Relaxed structures: In0.3125Ga0.6875As0.1875Sb0.8125/AlAs0.1875Sb0.8125 on GaSb(001)

Each layer is strained to the substrate's lattice, and an alloy is one quasirandom cell.

A superlattice of the two layers (Al24As9Ga15In9Sb39), relaxed in r2SCAN:
96
Lattice="8.6394 0 0 0 8.6394 0 0 0 36.6833" pbc="T T T"
In 0.038 0.1 0.73
In 4.265 0.006 0.842
Ga 8.616 4.258 0.781
In 4.361 4.327 0.878
As 6.607 4.37 2.274
Sb 6.508 8.567 2.413
Sb 2.053 4.288 2.456
Sb 2.117 0.031 2.592
Ga 6.537 6.342 3.796
In 6.52 2.277 3.891
Ga 2.123 6.432 4.004
Ga 2.128 2.211 4.084
Sb 4.395 6.417 5.39
Sb 8.574 6.428 5.473
Sb 4.295 2.203 5.561
Sb 0.03 2.187 5.656
Ga 4.358 8.587 6.948
Ga 8.612 8.566 7.02
Ga 4.433 4.361 7.059
Ga 8.527 4.376 7.125
Sb 2.183 4.43 8.453
As 6.455 4.356 8.53
Sb 2.179 8.512 8.484
Sb 6.47 8.626 8.55
Ga 6.489 2.288 9.931
Ga 6.405 6.38 10.014
In 2.132 2.185 10.053
Ga 2.25 6.43 10.107
As 4.349 6.416 11.429
Sb 8.624 6.363 11.522
Sb 4.448 2.198 11.556
Sb 8.494 2.307 11.648
In 4.346 8.493 13.031
In 8.616 8.609 13.139
In 4.415 4.448 13.189
Ga 8.527 4.393 13.281
Sb 2.089 4.348 14.764
As 6.543 4.468 14.776
Sb 6.446 8.502 14.813
Sb 2.194 8.62 14.805
In 6.475 2.254 16.235
Ga 2.175 2.181 16.273
Ga 6.496 6.393 16.347
Ga 2.163 6.464 16.334
Sb 0.093 2.145 17.869
Sb 4.235 2.171 17.892
Sb 0.022 6.473 17.866
Sb 4.313 6.45 17.887
Al 4.208 0.006 19.436
Al 0.021 4.308 19.377
Al 4.304 4.296 19.441
Al 0.11 8.631 19.42
As 2.141 0.012 20.878
Sb 6.495 0.024 20.856
Sb 2.135 4.306 20.946
Sb 6.509 4.281 20.94
Al 2.147 6.598 22.296
Al 2.063 2.042 22.373
Al 6.489 6.511 22.39
Al 6.6 2.11 22.495
As 0.05 2.101 23.878
Sb 4.292 2.112 23.859
Sb 0.032 6.51 23.886
Sb 4.284 6.522 23.865
Al 0.026 4.201 25.26
Al 4.302 4.312 25.335
Al 0.098 0.09 25.373
Al 4.209 0.004 25.453
As 2.137 0.017 26.832
Sb 6.491 0.014 26.831
Sb 6.498 4.301 26.846
Sb 2.145 4.306 26.852
Al 2.16 2.045 28.275
Al 2.145 6.598 28.257
Al 6.47 2.13 28.397
Al 6.488 6.507 28.376
Sb 0.037 2.112 29.858
Sb 4.272 2.105 29.88
Sb 0.039 6.537 29.865
Sb 4.274 6.541 29.883
Al 0.024 4.321 31.309
Al 4.286 4.308 31.344
Al 0.105 0.01 31.476
Al 4.202 0.024 31.535
Sb 6.494 4.303 32.842
Sb 6.511 0.028 32.932
Sb 2.135 4.306 32.878
As 2.114 0.043 32.959
Al 2.129 6.562 34.288
Al 2.036 2.116 34.413
Al 6.492 6.461 34.387
Al 6.607 2.192 34.474
Sb 4.307 2.171 35.818
Sb 4.277 6.482 35.813
As 0.013 2.273 35.899
Sb 0.027 6.401 35.89
